Relaxed structures from a DFT study of the etch step (*Ge)2(*GeH)GeH + MeOH(g) → (*Ge)2(*GeH)Ge(OCH3) + H2(g) (MeOH replacing H) on Ge(100)-(2×1), with one H on each dimer atom

They can include metastable forms, forms that only their symmetry keeps from distorting, and reference structures, such as a clean host or a free molecule. Many lattices were held, and may come from another functional. Learned potentials proposed many of the starting structures, and made any amorphous part.

A slab (1 C, 56 Ge, 26 H and 1 O atoms), relaxed in r2SCAN+rVV10 with the first 32 atoms held:
84
Lattice="11.3135 0 0 0 11.3135 0 0 0 27.5" pbc="T T F"
H 3.677 0.849 6.007
H 9.331 0.846 6
H 4.808 1.98 6.007
H 10.467 1.982 6
H 0.846 3.674 6
H 6.505 3.677 6.007
H 1.982 4.811 6
H 7.637 4.808 6.007
H 3.674 6.503 6
H 9.334 6.505 6.007
H 4.811 7.639 6
H 10.465 7.637 6.007
H 0.849 9.334 6.007
H 6.503 9.331 6
H 1.98 10.465 6.007
H 7.639 10.467 6
Ge 2.828 0 6.937
Ge 8.485 0 6.937
Ge 0 2.828 6.937
Ge 5.657 2.828 6.937
Ge 2.828 5.657 6.937
Ge 8.485 5.657 6.937
Ge 0 8.485 6.937
Ge 5.657 8.485 6.937
Ge 1.414 1.414 8.352
Ge 7.071 1.414 8.352
Ge 4.243 4.243 8.352
Ge 9.899 4.243 8.352
Ge 1.414 7.071 8.352
Ge 7.071 7.071 8.352
Ge 4.243 9.899 8.352
Ge 9.899 9.899 8.352
Ge 11.292 0.022 9.762
Ge 8.508 2.806 9.764
Ge 2.805 2.853 9.764
Ge 0.021 5.634 9.76
Ge 5.633 5.68 9.762
Ge 2.849 8.464 9.764
Ge 8.463 8.507 9.763
Ge 5.678 11.293 9.759
Ge 4.246 1.416 11.094
Ge 7.071 4.244 11.092
Ge 9.901 7.07 11.092
Ge 1.413 9.9 11.096
Ge 9.901 1.413 11.263
Ge 1.413 4.246 11.26
Ge 4.243 7.072 11.263
Ge 7.068 9.9 11.257
Ge 2.831 0.002 12.461
Ge 5.66 2.831 12.464
Ge 8.486 5.656 12.461
Ge 0 8.483 12.462
Ge 0.006 2.828 12.723
Ge 2.826 5.658 12.725
Ge 5.658 8.488 12.723
Ge 8.486 11.306 12.721
Ge 1.498 1.335 14.022
Ge 6.994 1.485 14.017
Ge 4.312 4.161 14.024
Ge 9.829 4.322 14.017
Ge 7.154 7.001 14.02
Ge 1.334 7.152 14.027
Ge 9.981 9.815 14.02
Ge 4.163 9.981 14.024
Ge 5.131 0.528 15.289
Ge 3.36 2.295 15.292
Ge 7.995 3.32 15.286
Ge 6.234 5.082 15.253
Ge 10.784 6.185 15.29
Ge 9.017 7.956 15.288
Ge 2.294 9.023 15.288
Ge 0.525 10.789 15.28
H 5.146 7.451 16.644
H 5.515 0.144 16.737
H 2.977 2.678 16.741
H 8.358 2.958 16.743
H 11.164 5.801 16.738
H 3.88 6.197 16.671
H 8.632 8.341 16.735
H 2.661 8.658 16.746
H 0.142 11.17 16.729
O 5.832 5.498 16.959
C 4.843 6.5 17.111
H 4.696 6.673 18.18
